Relaxed structures: amorphous SiO2/HfO2 with an oxide layer of 75% Be and 25% Tl

Each slab has the added oxide between SiO2 below and HfO2 above. Learned potentials melted, quenched and relaxed it. DFT then relaxed only its middle, for up to 12 steps.

A slab (Be6Hf24O103Si24Tl2), relaxed in r2SCAN:
159
Lattice="10.5 0 0 0 10.5 0 0 0 28" pbc="T T F"
O 0.204 5.249 5.267
O 2.096 7.242 5.4
O 9.776 2.42 5.522
O 10 7.893 5.622
O 7.37 8.236 5.605
O 7.091 1.838 5.667
O 4.869 7.239 5.736
O 8.949 10.359 5.731
Si 0.604 6.722 5.888
Si 10.411 3.842 6.104
Si 8.625 1.405 6.153
Si 3.409 7.758 6.245
Si 8.78 8.806 6.204
O 4.255 3.054 6.272
O 3.461 9.398 6.269
Si 6.324 7.329 6.458
Si 5.748 2.313 6.555
O 7.015 5.874 6.647
O 1.421 3.504 6.687
O 9.135 4.276 7.016
O 5.224 0.851 7.076
Si 2.862 2.906 7.193
Si 3.783 0.12 7.301
O 2.651 1.291 7.263
O 6.499 3.457 7.427
Si 7.624 4.631 7.471
O 0.657 6.54 7.505
O 3.221 7.095 7.723
O 8.755 1.414 7.797
O 6.136 8.044 7.921
O 8.639 8.682 7.852
Si 1.826 6.92 8.546
O 3.176 3.6 8.652
Si 7.291 8.768 8.812
O 3.758 9.966 8.762
O 7.843 4.937 9.035
O 7.026 10.352 9.059
Si 8.162 1.014 9.244
O 1.617 8.369 9.271
O 2.241 5.844 9.663
O 7.668 2.413 9.887
Si 2.657 9.481 9.866
Si 2.912 4.409 10.02
O 7.441 7.956 10.181
O 9.189 0.286 10.259
Si 8.012 3.951 10.307
O 1.82 0.258 10.38
O 4.361 4.279 10.733
O 9.54 4.148 10.819
O 1.807 3.876 11.053
O 3.369 8.848 11.193
O 6.91 4.348 11.432
O 0.291 2.023 11.571
Si 0.328 3.619 11.652
Si 1.218 0.739 11.807
Si 7.288 8.107 11.785
Si 9.056 0.11 11.881
Si 5.44 3.82 11.863
O 5.823 8.749 12.119
O 8.329 9.22 12.299
O 5.598 2.301 12.366
O 0.075 10.223 12.38
O 8.236 1.314 12.53
Si 4.282 8.539 12.47
O 7.537 6.772 12.566
O 2.368 0.88 12.907
Be 6.811 1.564 13.007
O 3.937 7.058 13.024
O 0.262 4.155 13.162
O 4.831 4.577 13.195
O 4.031 9.564 13.758
Be 7.431 6.167 13.93
Be 2.608 10.282 13.916
Si 4.481 5.91 14.04
Tl 10.083 7.815 14.188
O 6.615 0.938 14.447
Tl 3.798 2.59 14.508
O 8.696 5.695 14.631
O 5.945 6.317 14.64
Hf 9.726 4.05 14.844
O 10.207 1.784 15.124
O 1.705 10.009 15.099
O 8.002 3.214 15.234
O 3.347 5.577 15.155
Hf 5.556 9.974 15.249
O 7.023 8.627 15.354
Be 0.747 0.714 15.594
Hf 8.281 1.423 15.843
Be 6.058 7.399 15.759
O 4.702 8.133 16.342
O 4.16 0.226 16.504
O 0.393 4.459 16.492
O 9.399 10.244 16.562
O 6.758 0.241 16.93
Hf 2.274 5.487 16.861
O 5.89 4.21 16.988
O 1.706 7.536 16.966
O 9.328 7.455 16.971
Hf 2.52 9.468 17.023
O 1.436 0.836 17.087
O 6.718 6.85 17.109
O 2.793 3.593 17.341
Hf 7.949 8.877 17.306
Si 6.931 5.278 17.618
O 9.119 2.111 17.77
Be 2.257 2.14 17.91
O 8.439 4.865 17.942
O 3.735 5.828 18.208
Hf 10.107 3.881 18.337
Hf 5.175 0.444 18.381
Hf 10.245 0.475 18.366
Hf 4.939 7.493 18.355
Hf 0.107 7.598 18.372
Hf 4.609 3.685 18.47
O 3.652 1.798 18.583
O 3.819 9.178 18.58
O 1.178 9.354 18.724
O 0.83 5.651 18.78
O 6.381 9.038 18.814
O 6.1 2.208 18.907
O 0.951 2.31 18.918
O 9.168 9.234 18.865
O 6.146 5.612 19.018
O 5.057 0.434 20.533
O 10.308 0.435 20.532
O 5.057 3.934 20.534
O 10.307 3.933 20.529
O 5.057 7.433 20.53
O 10.306 7.44 20.531
O 2.336 0.438 20.726
O 7.586 0.432 20.731
O 2.336 3.937 20.728
O 7.584 3.931 20.728
O 2.335 7.439 20.723
O 7.585 7.435 20.729
Hf 1.222 2.187 21.014
Hf 6.47 2.181 21.017
Hf 1.221 5.689 21.011
Hf 6.471 5.683 21.016
Hf 1.218 9.189 21.012
Hf 6.471 9.184 21.017
Hf 3.805 0.435 22.117
Hf 9.058 0.433 22.119
Hf 3.807 3.936 22.119
Hf 9.058 3.933 22.115
Hf 3.805 7.437 22.114
Hf 9.057 7.436 22.117
O 2.66 2.188 22.543
O 5.102 2.184 22.491
O 7.911 2.184 22.544
O 10.353 2.187 22.487
O 2.661 5.689 22.538
O 5.103 5.688 22.49
O 7.913 5.683 22.54
O 10.354 5.688 22.484
O 2.654 9.188 22.542
O 5.096 9.184 22.485
O 7.906 9.184 22.55
O 10.349 9.189 22.487

A slab (Be6Hf24O103Si24Tl2), relaxed in r2SCAN:
159
Lattice="10.5 0 0 0 10.5 0 0 0 28" pbc="T T F"
O 5.003 0.852 5.25
O 7.592 0.254 5.26
O 8.409 8.034 5.265
O 2.281 0.068 5.536
O 10.147 10.115 5.486
O 7.334 5.437 5.637
O 4.732 4.597 5.699
O 6.743 2.852 5.805
Si 8.635 9.6 5.787
Si 6.46 1.243 5.92
Si 3.574 0.929 6.048
O 3.147 2.494 6.003
O 2.041 4.934 5.973
O 9.927 5.965 6.07
Si 8.407 6.592 6.095
Si 6.264 4.363 6.255
Si 3.355 4.049 6.388
Si 0.918 10.482 6.434
Si 0.693 5.272 6.841
O 0.814 1.424 7.157
O 8.428 9.501 7.396
O 3.861 0.274 7.524
O 6.341 0.931 7.512
O 0.218 3.897 7.506
O 7.872 6.981 7.587
O 0.94 9.397 7.638
O 5.873 8.886 7.703
O 6.105 4.55 7.887
O 3.555 4.084 8.014
O 1.153 6.205 8.069
Si 7.405 8.448 8.092
Si 0.314 2.493 8.247
Si 5.293 10.36 8.165
O 9.287 2.164 8.64
Si 4.897 4.13 8.927
Si 0.545 9.453 9.22
O 1.228 2.532 9.598
Si 1.046 6.626 9.598
O 9.742 10.331 9.647
O 5.383 2.796 9.702
O 0.163 7.969 9.702
O 7.458 8.373 9.704
O 5.221 10.416 9.755
Si 9.072 1.271 9.975
O 1.86 9.957 10.011
O 4.574 5.144 10.118
O 2.54 6.888 10.121
O 7.532 1.421 10.352
O 0.256 5.524 10.461
O 5.004 7.581 10.555
Si 3.906 6.424 10.829
Si 6.388 2.43 10.925
Si 6.536 7.892 10.945
Si 0.924 2.324 11.201
O 9.877 1.829 11.272
Si 5.262 10.385 11.371
O 6.95 3.792 11.62
O 7.207 6.561 11.584
Si 2.227 10.17 11.582
O 1.921 1.252 11.848
O 5.615 1.386 11.921
O 6.368 9.258 11.867
O 3.809 9.974 11.905
Si 0.214 5.086 12.018
O 0.997 3.671 12.081
O 9.155 4.994 12.441
Si 7.535 5.143 12.354
O 3.624 6.113 12.373
O 1.467 9.122 12.515
O 1.007 6.123 12.969
Tl 9.649 8.368 13.104
Si 2.562 6.224 13.639
O 6.948 5.326 13.837
Be 2.164 8.952 13.953
O 2.732 7.624 14.368
O 2.043 2.35 14.644
O 2.764 4.98 14.606
O 2.182 10.319 14.641
Be 2.96 1.13 14.676
Tl 6.647 10.21 14.831
Be 1.906 3.829 14.979
O 4.393 1.058 15.275
Be 0.671 2.231 15.32
Be 0.816 10.273 15.307
O 0.305 8.837 15.43
Hf 6.843 6.451 15.464
O 8.293 7.715 15.629
O 5.491 7.933 15.558
O 0.419 3.733 15.711
O 0.008 0.974 15.808
O 8.032 5.433 16.915
Hf 9.813 8.107 16.9
O 5.613 5.843 17.013
Hf 4.451 0.976 17.177
O 3.155 2.759 17.244
Hf 9.781 4.38 17.242
O 0.167 6.231 17.221
Hf 4.424 7.773 17.242
O 3.38 9.595 17.243
Be 9.819 0.933 17.25
O 3.157 6.115 17.337
O 8.986 2.446 17.455
O 5.745 2.587 17.543
O 9.034 9.945 17.467
O 6.07 10.359 17.49
Hf 4.49 4.304 17.77
O 0.787 0.893 18.335
O 5.988 7.866 18.527
O 0.77 8.229 18.468
O 0.753 4.238 18.642
Hf 7.398 2.743 18.725
Hf 7.108 6.092 18.706
Hf 1.697 6.28 18.651
Hf 7.438 9.576 18.677
Hf 1.879 2.57 18.773
Hf 2.046 9.706 18.753
O 8.477 7.751 19.043
O 5.961 4.469 19.141
O 3.308 0.946 19.187
O 8.54 4.446 19.19
O 3.172 7.89 19.213
O 8.022 0.921 19.334
O 3.196 4.376 19.274
O 2.037 2.65 20.844
O 2.034 6.154 20.849
O 2.032 9.645 20.844
O 7.285 2.654 20.855
O 7.281 6.156 20.861
O 7.28 9.649 20.857
O 4.565 2.649 21.046
O 9.812 2.651 21.05
O 4.564 6.15 21.042
O 9.81 6.151 21.049
O 4.561 9.647 21.051
O 9.808 9.647 21.053
Hf 3.452 0.898 21.328
Hf 8.7 0.899 21.339
Hf 3.45 4.399 21.327
Hf 8.698 4.4 21.342
Hf 3.447 7.898 21.33
Hf 8.694 7.899 21.344
Hf 0.79 2.647 22.433
Hf 6.035 2.648 22.439
Hf 0.785 6.148 22.435
Hf 6.029 6.148 22.442
Hf 0.788 9.645 22.434
Hf 6.034 9.647 22.442
O 2.083 0.896 22.798
O 7.33 0.901 22.81
O 2.083 4.395 22.802
O 7.33 4.396 22.817
O 2.083 7.901 22.808
O 7.33 7.903 22.822
O 4.888 0.9 22.861
O 10.143 0.899 22.862
O 4.887 4.401 22.859
O 10.142 4.401 22.864
O 4.886 7.895 22.861
O 10.141 7.896 22.866

A slab (Be6Hf24O103Si24Tl2), relaxed in r2SCAN:
159
Lattice="10.5 0 0 0 10.5 0 0 0 28" pbc="T T F"
O 1.678 7.81 5.149
O 2.26 10.498 5.382
O 1.025 2.388 5.592
O 1.518 5.007 5.647
O 9.948 6.637 5.614
O 4.038 8.484 5.801
O 7.526 5.428 5.92
Si 1.042 6.544 5.931
Si 2.509 8.99 5.907
O 3.497 2.172 6.247
Si 2.102 1.363 6.257
O 5.747 3.474 6.322
O 9.637 4.157 6.34
O 5.216 6.1 6.282
O 5.687 0.768 6.407
Si 0.705 3.779 6.367
Si 9.001 5.64 6.469
Si 6.244 4.941 6.768
Si 4.938 7.596 6.81
Si 4.978 2.168 6.861
O 6.199 8.6 7.082
O 1.365 6.654 7.53
O 2.074 9.091 7.46
Si 6.011 10.142 7.548
O 1.629 1.094 7.806
O 0.963 3.523 7.969
O 8.922 6.267 7.961
O 7.383 0.137 8.216
O 4.189 7.248 8.178
O 9.574 1.588 8.265
O 6.573 4.87 8.375
O 4.911 2.234 8.505
Si 1.471 7.997 8.455
Si 0.591 2.062 8.609
O 4.709 10.22 8.574
O 10.448 8.305 8.882
Si 8.236 1.189 9.084
O 7.455 2.579 9.147
Si 9.472 7.043 9.257
Si 4.633 1.038 9.559
Si 6.962 3.985 9.662
Si 3.922 7.364 9.765
O 2.353 7.821 9.806
O 0.658 2.146 10.21
O 10.305 5.945 10.17
O 8.279 7.609 10.195
O 3.277 1.369 10.419
O 4.168 5.94 10.443
O 8.526 0.518 10.475
O 5.675 3.796 10.6
O 8.098 4.652 10.581
O 4.799 8.406 10.642
O 5.754 0.926 10.747
Si 9.432 5.171 11.312
Si 4.668 4.756 11.403
O 3.326 3.857 11.604
Be 9.038 0.072 11.788
Si 0.232 2.332 11.757
Si 3.108 2.286 11.772
Si 8.272 7.746 11.836
O 10.192 3.88 11.982
Si 5.244 8.3 12.21
O 6.727 7.673 12.331
O 9.016 9.094 12.306
Si 5.616 0.833 12.35
O 9.021 6.352 12.379
O 9.89 1.183 12.48
O 1.687 2.13 12.505
Tl 1.321 9.491 12.534
O 4.244 1.692 12.799
O 5.383 5.17 12.759
O 5.365 9.815 12.791
O 4.064 7.566 13.035
O 6.602 1.568 13.397
Be 5.104 5.279 14.21
Hf 5.336 2.321 14.794
O 4.382 4.033 14.816
Hf 3.295 7.329 14.873
O 2.558 9.093 14.858
Tl 10.301 2.922 14.965
O 2.049 5.8 15.325
O 5.089 6.409 15.301
O 4.062 1.033 15.501
O 2.043 3.119 15.608
Be 2.936 4.344 15.575
Be 3.001 10.191 15.818
Be 2.638 1.885 16.222
O 1.709 0.566 16.315
O 6.15 2.374 16.633
O 3.287 7.26 17.056
O 10.267 7.266 17.137
O 3.814 9.744 17.126
O 3.448 4.766 17.192
O 10.223 4.753 17.235
O 6.926 4.875 17.158
O 6.973 7.404 17.182
Hf 5.229 6.131 17.348
Hf 1.52 6.003 17.393
O 10.004 10.302 17.473
O 6.996 10.421 17.525
Hf 5.078 0.818 17.595
Hf 8.557 6.142 17.61
Si 0.953 0.512 17.728
O 3.298 1.951 17.681
Be 8.458 0.508 18.08
O 0.799 1.968 18.359
O 8.533 2.161 18.397
Hf 6.845 3.365 18.546
Hf 3.388 8.579 18.675
Hf 10.272 8.59 18.725
Hf 6.844 8.766 18.729
Hf 3.519 3.524 18.78
Hf 10.17 3.47 18.774
O 1.57 7.461 18.893
O 5.102 7.494 18.866
O 1.577 10.035 18.942
O 5.279 2.239 19.09
O 1.6 4.604 19.101
O 5.162 4.789 19.115
O 8.598 7.467 19.104
O 8.503 4.734 19.205
O 5.067 9.99 19.25
O 8.571 9.976 19.314
O 3.336 3.591 20.868
O 6.838 3.591 20.869
O 10.339 3.593 20.871
O 3.338 8.841 20.857
O 6.835 8.844 20.858
O 10.338 8.847 20.856
O 3.337 0.868 21.052
O 6.837 0.868 21.055
O 10.337 0.872 21.053
O 3.338 6.115 21.063
O 6.839 6.116 21.061
O 10.338 6.118 21.051
Hf 1.587 10.253 21.339
Hf 5.086 10.252 21.337
Hf 8.588 10.255 21.338
Hf 1.587 5.001 21.352
Hf 5.088 5.001 21.353
Hf 8.588 5 21.353
Hf 3.338 2.334 22.447
Hf 6.838 2.333 22.45
Hf 3.338 7.59 22.444
Hf 6.839 7.59 22.444
Hf 10.338 7.588 22.438
Hf 10.338 2.334 22.451
O 1.589 3.627 22.824
O 5.086 3.627 22.822
O 8.586 3.627 22.826
O 1.586 8.88 22.81
O 5.086 8.881 22.811
O 8.584 8.88 22.807
O 1.587 1.184 22.87
O 5.086 1.185 22.868
O 8.587 1.185 22.872
O 1.583 6.44 22.873
O 5.088 6.44 22.876
O 8.591 6.441 22.873

A slab (Be6Hf24O103Si24Tl2), relaxed in r2SCAN:
159
Lattice="10.5 0 0 0 10.5 0 0 0 28" pbc="T T F"
O 5.72 2.302 5.248
O 0.426 2.668 5.183
O 3.056 2.138 5.305
O 8.345 2.953 5.335
O 6.562 4.777 5.813
Si 6.883 3.196 5.943
Si 9.728 3.36 6.043
Si 4.426 1.811 6.096
Si 1.737 2.535 6.138
O 4.343 6.039 6.138
O 10.031 4.957 6.168
O 3.531 8.483 6.216
O 1.696 6.511 6.316
O 4.562 0.267 6.472
Si 3.181 6.99 6.718
O 1.871 3.975 6.907
Si 5.746 5.693 6.862
Si 0.891 5.282 7.008
O 1.403 1.349 7.215
Si 4.098 9.515 7.339
O 6.633 6.939 7.35
O 4.299 2.592 7.519
O 6.863 2.815 7.538
O 9.836 2.84 7.597
O 9.449 0.381 8.072
Si 0.095 1.511 8.17
O 5.412 4.876 8.223
O 5.341 8.984 8.228
Si 5.512 3.273 8.338
O 3.284 7.019 8.352
O 7.892 8.933 8.4
O 0.522 5.616 8.547
O 2.936 9.624 8.49
Si 6.588 8.017 8.554
Si 2.775 8.237 9.337
Si 8.686 10.048 9.256
O 1.214 8.011 9.57
O 0.48 1.559 9.778
O 5.444 2.8 9.849
Si 0.339 6.651 9.825
Tl 2.288 3.711 9.925
O 6.27 7.366 9.997
O 7.557 0.286 10.199
O 9.334 6.875 10.157
O 9.866 9.76 10.342
O 3.75 8.232 10.624
O 1.28 5.877 10.929
Si 0.268 0.428 11.015
Si 5.256 7.944 11.146
Si 4.97 2.449 11.345
O 3.516 1.742 11.374
Tl 8.036 5.513 11.514
O 1.727 10.421 11.522
Si 6.897 0.107 11.687
O 5.932 9.305 11.695
O 6.02 1.434 11.992
O 4.938 3.812 12.196
O 10.056 1.044 12.309
O 5.185 6.791 12.262
Si 2.694 0.824 12.489
Si 1.479 5.561 12.508
O 1.74 3.996 12.602
O 7.866 0.043 12.95
O 2.681 6.456 13.105
O 0.065 5.966 13.174
O 3.853 0.04 13.321
Si 9.098 0.883 13.648
O 1.916 1.635 13.599
Si 4.212 6.662 13.59
Si 5.335 3.908 13.788
Be 1.788 3.127 13.865
O 6.884 3.93 13.964
O 8.922 2.348 14.226
Be 4.698 1.064 14.3
Be 4.536 9.448 14.282
Be 8.289 3.698 14.431
O 4.702 5.302 14.378
O 4.367 7.993 14.417
O 4.577 2.61 14.502
Si 10.08 6.263 14.687
O 9.41 7.704 14.729
O 9.497 10.404 14.911
O 9.03 5.029 15.062
O 5.372 10.47 15.098
O 2.131 3.685 15.266
Be 9.962 8.97 15.271
Be 3.419 2.853 15.702
O 0.774 6.248 15.779
O 3.318 1.463 16.589
O 0.202 9.114 16.713
O 7.246 1.194 16.863
O 3.954 3.846 16.861
O 7.105 3.903 16.928
Hf 2.01 5.058 16.854
O 3.717 6.362 16.877
O 7.091 6.413 16.905
O 7.265 9.205 16.924
O 0.235 1.208 16.965
O 3.65 9.35 17.023
Hf 5.585 10.403 17.109
Hf 8.931 0.122 17.175
O 0.094 4.144 17.152
Hf 8.742 5.096 17.167
Hf 1.935 0.108 17.277
Hf 5.431 5.301 17.307
O 1.771 6.712 18.347
O 9.113 6.73 18.323
Hf 3.626 7.811 18.349
Hf 0.198 2.632 18.449
Hf 7.144 2.551 18.428
Hf 7.195 7.844 18.381
Hf 0.217 7.93 18.429
O 5.352 1.415 18.498
Hf 3.68 2.585 18.456
O 8.939 1.497 18.676
O 5.398 6.724 18.73
O 1.982 1.412 18.793
O 2.045 3.971 18.758
O 5.498 9.192 18.828
O 8.989 9.284 18.834
O 5.429 3.98 18.919
O 8.806 3.981 18.904
O 1.865 9.251 18.867
O 0.181 2.837 20.541
O 3.684 2.837 20.538
O 7.191 2.834 20.542
O 0.181 8.088 20.531
O 3.682 8.089 20.532
O 7.186 8.084 20.533
O 0.181 0.115 20.725
O 3.685 0.115 20.727
O 7.184 0.112 20.723
O 0.179 5.362 20.733
O 3.681 5.361 20.735
O 7.184 5.361 20.734
Hf 1.929 4.247 21.024
Hf 5.432 4.249 21.025
Hf 8.931 4.244 21.028
Hf 1.931 9.501 21.011
Hf 5.433 9.498 21.015
Hf 8.932 9.494 21.011
Hf 0.181 1.58 22.121
Hf 3.684 1.583 22.12
Hf 7.185 1.577 22.12
Hf 0.18 6.836 22.117
Hf 3.679 6.837 22.118
Hf 7.182 6.834 22.12
O 1.932 0.433 22.54
O 5.436 0.433 22.543
O 8.93 0.428 22.541
O 1.934 2.874 22.495
O 5.431 2.875 22.495
O 8.933 2.872 22.503
O 1.929 5.687 22.548
O 5.431 5.689 22.547
O 1.929 8.128 22.484
O 5.428 8.129 22.49
O 8.932 8.127 22.489
O 8.929 5.685 22.551

A slab (Be6Hf24O103Si24Tl2), relaxed in r2SCAN:
159
Lattice="10.5 0 0 0 10.5 0 0 0 28" pbc="T T F"
O 8.34 2.939 5.247
O 9.342 5.638 5.487
O 2.795 9.296 5.678
O 4.373 0.968 5.835
O 0.444 3.66 5.846
O 0.24 7.899 5.811
Si 9.357 4.074 5.933
O 2.63 5.498 5.952
O 7.881 7.636 6.208
O 5.598 9.187 6.258
O 5.832 3.13 6.376
Si 9.432 7.019 6.354
Si 4.148 9.952 6.383
O 2.979 3.093 6.452
O 5.072 6.774 6.545
Si 1.805 4.212 6.577
Si 1.552 8.604 6.55
Si 4.413 2.364 6.684
Si 7.42 2.819 6.656
Si 6.339 7.835 6.822
Si 3.541 6.37 7
O 8.438 3.956 7.332
O 2.469 7.542 7.415
O 0.802 9.751 7.414
O 7.462 1.465 7.589
O 9.897 6.681 7.895
O 1.189 4.68 8.034
O 3.784 10.035 7.975
O 4.423 2.023 8.272
O 3.766 5.393 8.275
O 6.7 7.83 8.399
O 9.77 1.144 8.64
Si 0.62 0.262 8.653
O 1.883 1.278 8.654
Si 3.447 0.871 8.837
Si 0.252 5.694 8.895
Si 8.202 1.289 9.043
O 7.662 10.247 9.441
O 5.93 4.386 9.644
Si 4.421 5.065 9.737
Si 7.194 8.727 9.691
O 9.858 4.784 9.836
O 1.125 6.725 9.911
O 0.451 9.878 9.949
O 7.595 2.281 10.079
O 3.722 0.55 10.381
O 8.425 7.901 10.395
O 4.583 6.48 10.525
Si 6.704 3.437 10.73
O 3.561 4.056 10.709
O 6.028 8.638 10.866
Be 9.157 4.908 11.103
O 2.733 8.665 11.065
Si 1.48 7.596 11.23
Si 0.283 10.066 11.533
O 7.882 4.152 11.571
Si 5.445 7.258 11.635
Si 3.122 10.173 11.611
O 5.625 2.905 11.794
Si 8.33 7.31 11.896
O 0.22 8.487 11.89
O 1.651 0.296 12.035
O 9.559 0.512 11.978
O 6.857 6.434 11.983
Si 4.223 3.659 12.2
O 9.207 5.996 12.237
O 1.795 6.701 12.528
Tl 0.947 2.981 12.664
Be 7.694 5.128 12.782
O 4.142 10.37 12.825
O 4.464 5.023 12.974
O 4.917 7.813 13.03
O 8.155 8.34 13.094
O 3.405 2.643 13.151
O 7.367 0.378 13.474
Si 8.939 0.701 13.505
Hf 5.86 9.578 13.624
O 9.184 2.196 14.043
Si 1.62 7.185 14.097
O 7.66 4.532 14.216
Be 3.998 5.773 14.221
O 9.806 10.11 14.393
O 1.975 8.75 14.458
O 0.053 7.131 14.618
O 1.619 1.317 14.688
Be 8.51 3.32 14.775
O 2.575 6.087 14.785
Hf 3.634 1.609 14.932
O 5.179 0.175 15.148
Hf 8.85 8.19 15.051
O 5.671 2.559 15.246
O 5.228 5.851 15.217
O 6.716 8.477 15.19
Hf 1.127 10.157 15.537
Be 6.18 1.17 15.807
Hf 6.358 4.33 15.807
Tl 0.268 5.138 16.216
O 8.247 3.441 16.343
O 2.993 0.139 16.432
O 3.362 2.992 16.409
O 8.637 6.736 16.433
Hf 5.603 7.422 16.502
O 9.298 9.336 16.7
O 3.709 7.446 16.807
O 7.028 0.853 17.042
O 6.393 5.816 17.456
O 0.934 9.835 17.711
O 0.834 7.216 17.767
Be 10.433 8.555 17.838
O 5.973 3.332 17.853
O 6.721 8.386 18.021
Hf 7.985 10.037 18.137
Hf 4.033 3.191 18.175
Hf 7.915 2.993 18.277
Hf 8.02 6.658 18.31
Hf 2.644 6.797 18.313
Hf 2.753 10.195 18.34
O 8.771 4.796 18.809
O 3.516 5.004 18.79
O 8.882 1.343 18.855
O 3.731 1.367 18.893
O 9.201 8.354 18.904
O 3.535 8.495 18.966
O 2.441 3.158 20.522
O 7.693 3.158 20.512
O 2.443 6.657 20.523
O 7.694 6.657 20.512
O 2.441 10.159 20.523
O 7.692 10.159 20.513
O 4.967 3.153 20.718
O 10.22 3.155 20.713
O 4.968 6.652 20.716
O 10.221 6.655 20.711
O 4.967 10.153 20.718
O 10.219 10.153 20.714
Hf 3.854 1.404 21.009
Hf 9.107 1.404 20.997
Hf 3.854 4.903 21.009
Hf 9.106 4.904 20.997
Hf 3.856 8.403 21.008
Hf 9.107 8.403 20.997
Hf 1.189 3.153 22.105
Hf 6.444 3.152 22.099
Hf 1.189 6.653 22.105
Hf 6.443 6.652 22.098
Hf 1.19 10.152 22.105
Hf 6.443 10.152 22.099
O 0.043 1.403 22.525
O 2.484 1.407 22.482
O 5.297 1.403 22.53
O 7.736 1.406 22.47
O 0.042 4.905 22.527
O 2.484 4.904 22.481
O 5.296 4.903 22.53
O 7.736 4.905 22.468
O 0.042 8.402 22.527
O 2.484 8.406 22.479
O 5.296 8.402 22.53
O 7.735 8.405 22.467

A slab (Be6Hf24O103Si24Tl2), relaxed in r2SCAN:
159
Lattice="10.5 0 0 0 10.5 0 0 0 28" pbc="T T F"
O 6.88 1.986 5.33
O 9.453 3.037 5.319
O 0.9 5.006 5.423
O 8.8 5.603 5.544
O 7.811 8.13 5.565
O 8.746 0.333 5.703
O 3.539 5.602 5.721
O 6.226 5.941 5.823
Si 8.409 1.913 5.906
Si 9.922 4.499 5.939
O 1.839 7.519 5.934
O 4.389 0.881 5.982
O 4.967 3.49 6.029
Si 2.026 5.938 6.187
Si 7.684 6.596 6.166
O 2.057 10.131 6.234
Si 5.539 1.998 6.253
Si 4.941 5.082 6.339
O 10.185 8.838 6.252
Si 8.664 9.329 6.313
Si 1.22 8.806 6.676
Si 3.386 0.126 7.024
O 8.416 2.32 7.477
O 10.035 4.465 7.568
O 3.985 9.291 7.709
O 5.978 1.661 7.798
O 1.813 5.718 7.788
O 7.998 6.759 7.781
O 8.048 9.364 7.833
O 4.933 5.23 7.943
O 3.024 1.074 8.267
O 1.264 8.725 8.298
O 1.68 3.224 8.365
Si 0.859 4.606 8.482
O 5.887 7.891 8.492
Si 7.259 2.281 8.592
Si 7.469 8.053 8.633
Si 4.512 8.521 9.011
Si 2.743 2.377 9.188
O 6.672 3.697 9.234
Si 5.146 4.367 9.284
O 10.376 0.213 9.449
O 4.157 3.112 9.367
O 3.515 7.368 9.524
Si 0.807 9.374 9.682
O 7.987 1.534 9.847
O 0.439 4.847 9.963
O 7.901 8.014 10.192
O 4.972 9.447 10.265
Si 9.334 0.904 10.502
O 10.437 8.295 10.546
O 4.826 5.328 10.555
O 2.054 9.769 10.623
O 2.172 2.211 10.703
Si 3.67 6.483 10.899
Be 0.796 5.644 11.163
Si 9.002 8.584 11.224
O 10.109 2.034 11.395
O 2.267 6.006 11.467
O 8.859 10.185 11.472
Tl 8.037 4.13 11.771
Si 4.983 9.016 11.843
O 9.927 5.821 11.937
Si 1.159 2.212 11.968
O 4.361 7.507 11.979
Si 2.288 9.974 12.219
O 6.41 9.088 12.511
O 3.894 10.092 12.469
O 1.565 0.83 12.741
O 8.855 7.994 12.786
O 1.256 3.391 13.081
O 1.693 8.767 13.081
Si 9.555 6.478 13.338
Be 7.503 8.779 13.461
O 8.364 5.783 14.124
O 0.49 6.447 14.138
O 5.364 3.611 14.397
O 3.126 5.697 14.488
Hf 2.317 7.618 14.529
Tl 3.923 1.362 14.572
O 7.04 1.506 14.731
Hf 1.431 4.556 14.762
O 4.182 8.378 14.755
Be 6.657 2.982 14.914
O 7.55 9.246 14.887
Si 7.262 0.173 15.582
Be 7.737 5.625 15.579
Hf 4.682 4.903 15.682
O 6.222 6.35 15.746
O 10.412 3.791 15.907
O 1.384 0.939 15.982
O 7.323 3.901 16.018
O 2.794 3.712 16.097
O 1.774 8.509 16.199
Hf 5.264 8.11 16.263
O 5.88 10.301 16.42
O 1.161 5.938 16.517
O 8.46 0.492 16.679
Hf 10.328 1.878 16.727
O 8.829 6.029 16.709
Be 10.252 5.204 16.833
O 3.985 6.636 16.929
O 4.974 3.753 17.438
Hf 1.934 10.093 17.414
O 3.889 9.128 17.615
Hf 7.028 3.442 17.921
Hf 2.259 6.877 17.866
O 0.066 0.256 18.026
Hf 3.003 3.316 18.054
O 3.36 1.203 18.168
O 8.951 2.71 18.168
Hf 5.105 0.048 18.325
O 1 2.701 18.255
O 9.076 8.411 18.436
O 10.211 5.08 18.522
Hf 8.769 6.463 18.626
Hf 8.718 10.23 18.613
O 6.491 1.577 18.748
Be 10.181 3.514 18.817
O 2.46 5.103 18.812
O 7.131 5.214 18.821
O 1.481 8.55 18.802
O 6.533 9.093 18.762
O 5.031 3.412 20.421
O 10.281 3.408 20.413
O 5.031 6.912 20.42
O 10.279 6.911 20.413
O 5.033 10.415 20.421
O 10.282 10.412 20.417
O 2.312 3.414 20.608
O 7.56 3.415 20.615
O 2.311 6.912 20.613
O 7.561 6.916 20.62
O 2.312 10.411 20.612
O 7.562 10.417 20.615
Hf 1.197 1.662 20.894
Hf 6.446 1.665 20.904
Hf 1.198 5.161 20.895
Hf 6.449 5.165 20.905
Hf 1.199 8.662 20.897
Hf 6.449 8.666 20.903
Hf 3.782 3.412 22.004
Hf 9.036 3.412 22.002
Hf 3.785 6.911 22.005
Hf 9.038 6.912 22.005
Hf 3.784 10.412 22.004
Hf 9.036 10.414 22.004
O 2.639 1.664 22.42
O 5.082 1.662 22.381
O 7.891 1.665 22.429
O 10.334 1.663 22.373
O 2.639 5.162 22.425
O 5.083 5.163 22.38
O 7.893 5.163 22.431
O 10.334 5.16 22.37
O 2.64 8.663 22.426
O 5.082 8.662 22.377
O 7.892 8.668 22.43
O 10.335 8.657 22.373
